Relaxed structures: Im-3m Cr(111) on R-3m Bi2Te2S(0001)

1 cell of Cr(111) on 1 of Bi2Te2S(0001), with [01-1] along [1-210]; the film is strained by +2.1% and +2.1% in the plane and −2.3% along its normal. The learned potential PET-MAD placed the film on the substrate, for up to three pairs of terminations. DFT then relaxed up to 6 Å on each side of the interface, with the rest of the substrate held and the rest of the film rigid, and the same atoms of each slab alone.

The interface (6 Bi, 14 Cr, 3 S and 6 Te atoms), relaxed in r2SCAN+rVV10:
29
Lattice="4.2592 0 0 -2.1296 3.6886 0 0 0 53.76" pbc="T T F"
Te 0.006 0.003 7.034
Bi 2.135 1.235 8.806
S 0.005 2.462 10.548
Bi 0 0 12.272
Te 2.13 1.23 14.049
Te 0 2.459 17.229
Bi 0 0 19.006
S 2.13 1.23 20.736
Bi 0 2.459 22.466
Te 0 0 24.243
Te 2.13 1.23 27.422
Bi 0 2.459 29.199
S 0.004 0.101 30.865
Bi 2.127 0.407 32.632
Te -0.025 1.355 34.852
Cr 2.121 0.105 36.062
Cr 2.123 2.577 36.881
Cr -0.003 1.349 37.714
Cr 2.13 0.121 38.54
Cr 2.129 2.579 39.378
Cr 0 1.351 40.216
Cr 2.131 0.121 41.062
Cr 2.133 2.579 41.916
Cr 0.004 1.35 42.748
Cr 2.133 0.12 43.581
Cr 2.133 2.579 44.413
Cr 0.004 1.35 45.246
Cr 2.133 0.12 46.078
Cr 2.133 2.579 46.91

The slab of R-3m Bi2Te2S(0001) alone (6 Bi, 3 S and 6 Te atoms), relaxed in r2SCAN+rVV10:
15
Lattice="4.2592 0 0 -2.1296 3.6886 0 0 0 40.96" pbc="T T F"
Te 0.006 0.003 6.777
Bi 2.135 1.235 8.549
S 0.005 2.462 10.291
Bi 0 0 12.015
Te 2.13 1.23 13.792
Te 0 2.459 16.971
Bi 0 0 18.749
S 2.13 1.23 20.479
Bi 0 2.459 22.209
Te 0 0 23.986
Te 2.13 1.23 27.165
Bi 0 2.459 28.942
S 2.129 3.687 30.666
Bi 2.123 1.227 32.411
Te -0.003 2.456 34.183

The strained slab of Im-3m Cr(111) alone (14 Cr atoms), relaxed in r2SCAN+rVV10:
14
Lattice="4.2592 0 0 -2.1296 3.6886 0 0 0 24" pbc="T T F"
Cr 2.13 0.102 6.547
Cr 2.123 2.565 7.44
Cr -0.005 1.335 8.149
Cr 2.122 0.107 9.054
Cr 2.122 2.565 9.895
Cr -0.007 1.336 10.715
Cr 2.123 0.106 11.573
Cr 2.125 2.564 12.416
Cr -0.005 1.335 13.249
Cr 2.125 0.105 14.081
Cr 2.125 2.564 14.914
Cr -0.005 1.335 15.746
Cr 2.125 0.105 16.579
Cr 2.125 2.564 17.411
